Relaxed structures: In0.5Ga0.5Sb/In0.25Al0.375Ga0.375Sb on In0.5Ga0.5Sb(001)

Each layer is strained to the substrate's lattice, and an alloy is one quasirandom cell.

Bulk In0.25Al0.375Ga0.375Sb, strained in its (001) plane (6 Al, 6 Ga, 4 In and 16 Sb atoms), relaxed in r2SCAN+rVV10:
32
Lattice="8.935 0 0 0 8.935 0 0 0 12.2997" pbc="T T T"
Al 4.477 4.481 0.738
Al 8.924 4.485 0.736
In 8.921 8.92 0.75
Al 4.479 8.916 0.752
Sb 2.233 4.554 2.192
Sb 6.701 4.468 2.254
Sb 2.314 8.837 2.321
Sb 6.617 0.002 2.386
In 2.243 2.274 3.831
Al 6.687 2.284 3.83
Ga 2.251 6.644 3.827
Al 6.692 6.654 3.824
Sb 0.014 6.611 5.31
Sb 4.46 6.598 5.331
Sb 4.549 2.337 5.415
Sb 8.851 2.327 5.396
Ga 4.476 4.491 6.946
Ga 8.925 4.492 6.943
In 4.476 8.913 6.939
In 8.927 8.914 6.936
Sb 2.246 4.47 8.438
Sb 6.689 4.493 8.451
Sb 2.233 0.001 8.606
Sb 6.702 8.919 8.623
Ga 2.251 2.277 10.007
Al 6.687 2.278 10.012
Ga 2.25 6.661 10.005
Ga 6.684 6.661 10.007
Sb 8.925 6.612 11.445
Sb 4.457 2.243 11.548
Sb 0.012 2.326 11.474
Sb 4.479 6.688 11.52

A superlattice of the two layers (11 Al, 19 Ga, 18 In and 48 Sb atoms), relaxed in r2SCAN:
96
Lattice="8.935 0 0 0 8.935 0 0 0 37.3993" pbc="T T T"
Ga 4.495 4.501 0.746
Ga 8.902 4.509 0.713
Ga 4.501 8.898 0.736
In 8.904 8.901 0.766
Sb 2.225 4.473 2.154
Sb 2.346 0.001 2.267
Sb 6.703 4.567 2.259
Sb 6.589 8.833 2.371
In 2.276 2.277 3.897
In 6.664 2.269 3.9
In 2.268 6.665 3.898
Ga 6.661 6.661 3.89
Sb 8.828 6.699 5.41
Sb 0.003 2.228 5.524
Sb 4.571 6.596 5.527
Sb 4.469 2.339 5.642
In 8.898 4.503 7.148
Ga 4.505 4.505 7.162
In 4.504 8.899 7.157
In 8.891 8.892 7.154
Sb 2.332 4.571 8.68
Sb 6.602 4.469 8.791
Sb 2.229 8.826 8.788
Sb 6.699 0.002 8.901
In 2.264 2.265 10.303
Ga 6.665 2.269 10.327
Ga 2.267 6.663 10.309
Ga 6.67 6.669 10.319
Sb 0.001 6.595 11.744
Sb 8.836 2.341 11.841
Sb 4.469 6.7 11.844
Sb 4.562 2.228 11.941
Ga 4.495 4.495 13.362
Ga 8.899 4.501 13.376
Ga 4.503 8.9 13.384
In 8.904 8.904 13.357
Sb 2.243 4.469 14.795
Sb 2.324 0.001 14.886
Sb 6.681 4.562 14.9
Sb 6.616 8.835 14.991
In 2.276 2.264 16.528
In 6.663 2.257 16.532
In 2.269 6.674 16.528
Ga 6.662 6.671 16.518
Sb 8.829 6.627 18.045
Sb 0.003 2.306 18.164
Sb 4.572 6.693 18.164
Sb 4.467 2.229 18.285
Al 4.5 4.499 19.7
Al 8.901 4.505 19.654
Al 4.505 8.893 19.726
In 8.903 8.894 19.712
Sb 2.223 4.578 21.11
Sb 6.712 4.472 21.222
Sb 2.315 8.816 21.261
Sb 6.622 8.932 21.372
In 2.241 2.281 22.745
Al 6.693 2.288 22.792
Ga 2.249 6.638 22.785
Al 6.697 6.649 22.795
Sb 8.863 2.33 24.343
Sb 0.018 6.609 24.274
Sb 4.46 6.595 24.289
Sb 4.539 2.341 24.355
Ga 4.474 4.488 25.901
Ga 8.93 4.489 25.899
In 4.473 8.918 25.888
In 8.931 8.918 25.89
Sb 2.246 4.47 27.393
Sb 6.691 4.49 27.401
Sb 2.234 0.003 27.564
Sb 6.703 8.921 27.574
Ga 2.251 2.281 28.962
Al 6.69 2.28 28.964
Ga 2.249 6.659 28.96
Ga 6.686 6.659 28.96
Sb 0.012 2.338 30.428
Sb 8.927 6.604 30.405
Sb 4.459 2.248 30.491
Sb 4.477 6.686 30.469
Al 4.474 4.479 31.985
Al 8.926 4.484 32.012
Al 4.475 8.922 31.983
In 8.923 8.926 31.987
Sb 2.249 4.547 33.468
Sb 6.682 4.466 33.514
Sb 6.612 0.007 33.601
Sb 2.317 8.85 33.553
Al 6.674 6.676 35.05
In 2.264 2.259 35.109
Al 6.667 2.265 35.068
Ga 2.269 6.668 35.069
Sb 0.005 6.629 36.5
Sb 8.828 2.315 36.618
Sb 4.469 6.687 36.6
Sb 4.571 2.243 36.718
